Tetragonal Ti6In2O from first principles

Ti6In2O was built from Ti6In2N (P4/mmm; itself a constructed crystal) by replacing N by O.

How was it computed?
PBEsol: plane-wave DFT (our DFT code), gave the structure
MACE-MPA-0: machine-learned potential, relaxed for itself

Computing times, on virtual CPUs of a shared AMD EPYC server
Method | k-points | One run
PBEsol (our DFT code) | 8×8×4 | 23 s on 1 CPU
r2SCAN (our DFT code) | 8×8×4 | 42 s on 1 CPU
MS-B86bl (VASP) | 8×8×4 | not given
HSE06 (our DFT code) | 8×8×4 | 48 s on 6 CPUs
MACE-MPA-0 | n/a | under 1 s on 1 CPU
One run is the wall time to compute the 9-atom cell from scratch, at fixed geometry with those k-points, plus any analysis of its bands, orbitals and charges, which differs between methods.

The resistivity is only the part that phonons cause in a perfect, ordered crystal, by the Boltzmann equation with harmonic phonons and no thermal expansion. In tests, half of 74 compounds measured 1.1 to 2 times r2SCAN's value, or 1.2 to 2.1 times PBEsol's, in part from their defects. A quarter measured more, carbides often several times as much, and a few about a third less than was computed. Oxides are less sure: in IrO₂, both functionals give only about a quarter of a clean crystal's value. With a mean free path under about 3 nm a real metal's resistivity begins to saturate. That is left out, and may be why PBEsol puts titanium's and vanadium's about 25% high. The mean over directions is the inverse of the mean conductivity, and is near a polycrystal's value.

Where are the atoms?
The crystal is tetragonal, P4/mmm (No. 123), with a = 4.144 Å, c = 8.189 Å. Its sites are O 1a (0, 0, 0); Ti 2e (0, 1/2, 1/2), 2f (0, 1/2, 0), 2g (0, 0, 0.262); In 2h (1/2, 1/2, 0.251).

What does the calculation predict?
Property | PBEsol | MACE-MPA-0
Formation energy (eV/atom) | −0.765 | −0.736
Volume per atom (Å³) | 15.63 | 16.24
Resistivity from phonons at 300 K (mean over directions), in μΩ cm | 100 | n/a
Bulk modulus (GPa) | 135 | 125

It has no band gap in PBEsol, and the states at the Fermi level are mainly Ti d. It has none in HSE06 either.

What is known of its stability?
At 0 K, PBEsol finds no imaginary vibration in a supercell of 162 atoms, though r2SCAN in our DFT code finds an imaginary vibration in a supercell of 162 atoms, which may only come from too few k-points.